Relaxed point defects in Y2Fe3Si6 (P-3m1)

Each is one defect in a periodic cell, named by the atoms that it adds and removes. Nearby atoms may have rearranged, and its site needn't be the most stable one. Unless it was free, the lattice is the bulk crystal's, which may come from another functional.

One Fe vacancy (Fe23Si48Y16, net moment 1.5 μB), relaxed in r2SCAN:
87
Lattice="7.7665 -6.6871 -0.0194 -7.7665 -6.6871 -0.0194 0 13.3367 -12.9256" pbc="T T T"
Fe -1.93 3.267 -12.952
Fe 1.93 3.267 -12.952
Si 0 2.139 -12.3
Si -1.942 5.522 -12.328
Si 1.942 5.522 -12.328
Si -5.872 5.57 -12.307
Si 5.872 5.57 -12.307
Si -3.869 8.885 -12.318
Si 0 8.89 -12.33
Si 3.869 8.885 -12.318
Y 0 -2.28 -10.414
Y -1.969 1.108 -10.411
Y 1.969 1.108 -10.411
Y -3.891 4.434 -10.414
Y 0 4.419 -10.421
Y 3.891 4.434 -10.414
Y -1.937 7.766 -10.416
Y 1.937 7.766 -10.416
Si -3.889 -0.023 -8.495
Si 0 -0.02 -8.503
Si 3.889 -0.023 -8.495
Si -5.824 3.315 -8.485
Si -1.943 3.323 -8.483
Si 1.943 3.323 -8.483
Si 5.824 3.315 -8.485
Si 0 6.663 -8.482
Fe 0 -4.48 -8.106
Fe -1.944 -1.133 -8.096
Fe 1.944 -1.133 -8.096
Fe -3.885 2.211 -8.083
Fe 0 2.213 -8.073
Fe 3.885 2.211 -8.083
Fe -1.94 5.557 -8.075
Fe 1.94 5.557 -8.075
Si -3.885 -2.248 -7.182
Si 0 -2.248 -7.191
Si 3.885 -2.248 -7.182
Si -5.827 1.095 -7.173
Si -1.943 1.096 -7.172
Si 1.943 1.096 -7.172
Si 5.827 1.095 -7.173
Si 0 4.442 -7.157
Si 0 -4.479 -5.807
Si -5.827 -1.133 -5.792
Si -1.943 -1.133 -5.792
Si 1.943 -1.133 -5.792
Si 5.827 -1.133 -5.792
Si -3.885 2.21 -5.782
Si 0 2.211 -5.773
Si 3.885 2.21 -5.782
Fe -1.94 -5.594 -4.889
Fe 1.94 -5.594 -4.889
Fe 0 -2.251 -4.892
Fe -3.885 -2.249 -4.881
Fe 3.885 -2.249 -4.881
Fe -1.944 1.095 -4.869
Fe 1.944 1.095 -4.869
Fe 0 4.442 -4.858
Si 0 -6.7 -4.483
Si -5.824 -3.353 -4.479
Si -1.943 -3.361 -4.481
Si 1.943 -3.361 -4.481
Si 5.824 -3.353 -4.479
Si -3.889 -0.014 -4.47
Si 0 -0.017 -4.461
Si 3.889 -0.014 -4.47
Y -3.891 -4.472 -2.55
Y 3.891 -4.472 -2.55
Y -1.969 -1.146 -2.553
Y 1.969 -1.146 -2.553
Y -1.937 -7.804 -2.548
Y 1.937 -7.804 -2.548
Y 0 -4.457 -2.543
Y 0 2.242 -2.55
Si -5.872 -5.607 -0.658
Si 5.872 -5.607 -0.658
Si 0 -2.177 -0.665
Si -3.869 -8.923 -0.646
Si 0 -8.928 -0.634
Si 3.869 -8.923 -0.646
Si -1.942 -5.559 -0.637
Si 1.942 -5.559 -0.637
Fe -3.903 -6.687 -0.019
Fe 0 -6.687 -0.019
Fe 3.903 -6.687 -0.019
Fe -1.93 -3.304 -0.013
Fe 1.93 -3.304 -0.013
